Relaxed structures: InP/In0.8125Ga0.1875P0.8125Sb0.1875 on In0.8125Ga0.1875P0.8125Sb0.1875(110)

Each layer is strained to the substrate's lattice, and an alloy is one quasirandom cell.

Bulk InP, strained in its (110) plane (InP), relaxed in r2SCAN+rVV10:
{"group": "Imm2", "cell": {"a": 4.144, "b": 4.187, "c": 5.922}, "sites": [["In", "2a", 0, 0, 0.2509], ["P", "2b", 0, 0.5, 0.4991]]}

Bulk In0.8125Ga0.1875P0.8125Sb0.1875, strained in its (110) plane (3 Ga, 13 In, 13 P and 3 Sb atoms), relaxed in r2SCAN+rVV10:
32
Lattice="8.375 0 0 0 11.844 0 0 0 8.3705" pbc="T T T"
P 6.33 4.352 0.875
In 4.236 5.83 0.898
In 4.241 11.669 0.918
P 2.045 4.498 0.999
In 8.324 5.984 0.992
P 6.34 10.191 1.015
P 2.058 10.392 0.986
In 8.343 11.815 1.012
In 6.409 2.951 2.978
P 0.028 1.417 3.124
Sb 4.16 1.421 3.134
In 1.967 3.092 3.144
Sb 4.26 7.483 3.112
P 8.294 7.513 3.103
In 1.975 9.039 3.125
Ga 6.405 8.96 3.144
In 8.322 0.004 5.279
Sb 6.31 4.346 5.343
P 2.018 4.501 5.29
In 0.038 6.109 5.252
P 6.34 10.192 5.276
P 2.06 10.397 5.295
In 4.094 5.953 5.383
In 4.26 11.705 5.389
In 2.064 2.929 7.336
P 8.293 7.53 7.342
In 2.077 8.882 7.342
Ga 6.318 8.856 7.331
P 4.278 1.5 7.363
P 8.282 1.499 7.355
Ga 6.303 2.805 7.436
P 4.278 7.533 7.358

A superlattice of the two layers (6 Ga, 58 In, 58 P and 6 Sb atoms), relaxed in r2SCAN:
128
Lattice="8.375 0 0 0 11.844 0 0 0 33.3156" pbc="T T T"
P 6.275 10.279 0.876
P 6.277 4.334 0.961
P 2.102 4.465 0.994
In 4.231 5.904 1.005
In 8.337 5.88 0.978
In 4.218 11.819 1.048
In 8.346 11.794 1.024
P 2.1 10.397 1.075
In 6.283 8.848 3.02
P 4.196 1.466 3.11
P 8.369 1.46 3.085
In 2.095 2.937 3.061
In 6.284 2.937 3.098
P 4.199 7.368 3.093
P 8.366 7.362 3.066
In 2.094 8.831 3.087
P 2.094 4.416 5.149
P 6.285 10.335 5.114
P 6.285 4.426 5.162
In 0.002 5.894 5.154
In 4.189 5.888 5.164
P 2.094 10.33 5.156
In 0.004 11.81 5.153
In 4.187 11.804 5.163
P 0.002 1.454 7.227
P 4.19 1.456 7.228
In 2.094 2.927 7.227
In 6.285 2.925 7.223
P 0.002 7.384 7.225
P 4.19 7.386 7.226
In 2.094 8.851 7.23
In 6.285 8.857 7.21
P 2.094 4.421 9.303
P 6.285 4.422 9.288
In 0.001 5.897 9.299
In 4.191 5.891 9.291
P 2.094 10.344 9.297
P 6.285 10.335 9.304
In 0.001 11.812 9.302
In 4.191 11.806 9.294
P 0.002 1.455 11.377
P 4.19 1.463 11.352
In 2.094 2.931 11.38
In 6.285 2.926 11.352
P 0.003 7.383 11.377
P 4.189 7.39 11.353
In 2.094 8.857 11.368
In 6.285 8.858 11.4
P 6.276 4.423 13.413
In 0.003 5.872 13.436
In 4.189 5.899 13.414
P 2.104 10.349 13.437
In 0.003 11.805 13.449
In 4.189 11.832 13.426
P 2.104 4.41 13.468
P 6.275 10.345 13.496
P 4.198 1.464 15.506
P 8.368 1.464 15.513
In 6.294 2.938 15.48
P 4.194 7.387 15.48
P 8.371 7.391 15.485
In 2.085 8.833 15.492
In 2.082 2.932 15.565
In 6.294 8.856 15.593
P 6.336 4.468 17.522
In 4.19 5.842 17.503
P 2.049 10.353 17.525
In 4.207 11.684 17.479
In 0 0.011 17.601
P 2.031 4.482 17.618
In 8.36 6.03 17.624
P 6.345 10.285 17.751
In 6.411 2.967 19.555
P 0.037 1.442 19.722
Sb 4.153 1.443 19.699
Sb 4.26 7.527 19.697
P 8.3 7.561 19.722
In 1.978 9.079 19.721
In 1.966 3.114 19.769
Ga 6.407 9.004 19.804
In 8.321 0.033 21.881
Sb 6.305 4.359 21.931
P 2.018 4.535 21.898
In 0.03 6.131 21.855
P 6.336 10.227 21.912
P 2.062 10.436 21.891
In 4.096 5.982 21.966
In 4.261 11.744 21.975
In 2.064 2.958 23.935
P 8.29 7.556 23.944
In 2.078 8.911 23.935
Ga 6.313 8.881 23.944
P 4.277 1.529 23.96
P 8.282 1.529 23.955
Ga 6.301 2.835 24.04
P 4.276 7.553 23.954
P 6.325 4.378 25.855
In 4.231 5.858 25.875
In 4.235 11.703 25.894
P 2.044 4.522 25.965
In 8.323 6.006 25.961
P 6.333 10.224 25.979
P 2.058 10.412 25.959
In 8.344 11.839 25.981
In 6.407 2.984 27.967
P 0.024 1.447 28.089
Sb 4.161 1.445 28.124
In 1.966 3.116 28.104
Sb 4.266 7.497 28.103
P 8.288 7.537 28.067
In 1.978 9.05 28.096
Ga 6.403 8.988 28.085
In 8.32 0.034 30.242
P 2.006 4.537 30.235
In 0.032 6.155 30.23
P 6.343 10.214 30.196
Sb 6.317 4.369 30.346
P 2.051 10.415 30.265
In 4.091 5.966 30.386
In 4.258 11.712 30.376
Ga 6.3 8.883 32.227
P 4.265 1.521 32.34
P 8.29 1.516 32.328
In 2.074 2.954 32.256
P 8.292 7.55 32.341
In 2.082 8.928 32.329
Ga 6.29 2.815 32.437
P 4.272 7.555 32.357
